Relaxed crystal structures

Nb4WC5 (I4/m), relaxed in r2SCAN:
{"group": "I4/m", "cell": {"a": 7.041, "c": 4.458}, "sites": [["W", "2a", 0, 0, 0], ["Nb", "8h", 0.1991, 0.399, 0], ["C", "2b", 0, 0, 0.5], ["C", "8h", 0.2968, 0.1002, 0]]}

Nb12WC13 (R-3), relaxed in r2SCAN:
{"group": "R-3", "cell": {"a": 11.4, "c": 7.745}, "sites": [["W", "3a", 0, 0, 0], ["Nb", "18f", 0.2304, 0.307, 0.0004], ["Nb", "18f", 0.4619, 0.616, -0.0009], ["C", "3b", 0, 0, 0.5], ["C", "18f", 0.2306, 0.3075, 0.4998], ["C", "18f", 0.4608, 0.6165, 0.5021]]}

TiNb2B6 (P6/mmm), relaxed in r2SCAN:
{"group": "P6/mmm", "cell": {"a": 5.338, "c": 3.281}, "sites": [["Ti", "1a", 0, 0, 0], ["Nb", "2c", "1/3", "2/3", 0], ["B", "6k", 0.3301, 0, 0.5]]}

Ti8B16H (P3m1), relaxed in r2SCAN:
{"group": "P3m1", "cell": {"a": 6.077, "c": 6.448}, "sites": [["Ti", "1a", 0, 0, 0], ["Ti", "3d", 0.5031, 0.4969, -0.001], ["Ti", "1a", 0, 0, 0.5004], ["Ti", "3d", 0.5002, 0.4998, 0.4991], ["B", "1b", "1/3", "2/3", 0.2536], ["B", "1c", "2/3", "1/3", 0.2505], ["B", "3d", 0.1649, 0.8351, 0.2538], ["B", "3d", 0.8333, 0.1667, 0.2503], ["B", "1b", "1/3", "2/3", 0.7431], ["B", "1c", "2/3", "1/3", 0.7476], ["B", "3d", 0.1664, 0.8336, 0.7487], ["B", "3d", 0.8334, 0.1666, 0.7487], ["H", "1b", "1/3", "2/3", 0.0342]]}

TiNb2B6 (P6/mmm), relaxed in r2SCAN:
{"group": "P6/mmm", "cell": {"a": 3.078, "c": 9.862}, "sites": [["Ti", "1a", 0, 0, 0], ["Nb", "2e", 0, 0, 0.3319], ["B", "4h", "1/3", "2/3", 0.1597], ["B", "2d", "1/3", "2/3", 0.5]]}

TiNb2Si6 (C222), relaxed in r2SCAN:
{"group": "C222", "cell": {"a": 4.758, "b": 8.277, "c": 6.57}, "sites": [["Ti", "2b", 0, 0.5, 0], ["Nb", "4k", 0.25, 0.25, 0.3331], ["Si", "4g", 0, 0.1553, 0], ["Si", "8l", 0.2438, 0.92, 0.3313]]}

Ti3Nb7B20 (Pmmm), relaxed in r2SCAN:
{"group": "Pmmm", "cell": {"a": 15.415, "b": 5.344, "c": 3.286}, "sites": [["Ti", "1a", 0, 0, 0], ["Ti", "2k", 0.2997, 0.5, 0], ["Nb", "2k", 0.0999, 0.5, 0], ["Nb", "2i", 0.1996, 0, 0], ["Nb", "2i", 0.3998, 0, 0], ["Nb", "1f", 0.5, 0.5, 0], ["B", "2n", 0, 0.3303, 0.5], ["B", "4z", 0.0989, 0.1651, 0.5], ["B", "4z", 0.2008, 0.335, 0.5], ["B", "4z", 0.2997, 0.1698, 0.5], ["B", "4z", 0.3985, 0.3355, 0.5], ["B", "2p", 0.5, 0.1677, 0.5]]}

NbW2C3 (P-62m), relaxed in r2SCAN:
{"group": "P-62m", "cell": {"a": 5.124, "c": 2.843}, "sites": [["Nb", "1a", 0, 0, 0], ["W", "2c", "1/3", "2/3", 0], ["C", "3g", 0.3435, 0, 0.5]]}

W12C12H (P-6m2), relaxed in r2SCAN:
{"group": "P-6m2", "cell": {"a": 5.853, "c": 8.502}, "sites": [["W", "1a", 0, 0, 0], ["W", "3j", 0.5049, 0.4951, 0], ["W", "2g", 0, 0, 0.3339], ["W", "6n", 0.4998, 0.5002, 0.3336], ["C", "2i", "2/3", "1/3", 0.1675], ["C", "6n", 0.1646, 0.8354, 0.1677], ["C", "1f", "2/3", "1/3", 0.5], ["C", "3k", 0.1671, 0.8329, 0.5], ["H", "1c", "1/3", "2/3", 0]]}

TiNb2B6 (R-3m), relaxed in r2SCAN:
{"group": "R-3m", "cell": {"a": 5.336, "c": 9.856}, "sites": [["Ti", "3a", 0, 0, 0], ["Nb", "6c", 0, 0, 0.3335], ["B", "18g", 0.3352, 0, 0.5]]}

TiNb2B6 (R-3m), relaxed in r2SCAN:
{"group": "R-3m", "cell": {"a": 3.048, "c": 31.581}, "sites": [["Ti", "3a", 0, 0, 0], ["Nb", "6c", 0, 0, 0.1038], ["B", "6c", 0, 0, 0.1756], ["B", "6c", 0, 0, 0.2829], ["B", "6c", 0, 0, 0.3843]]}
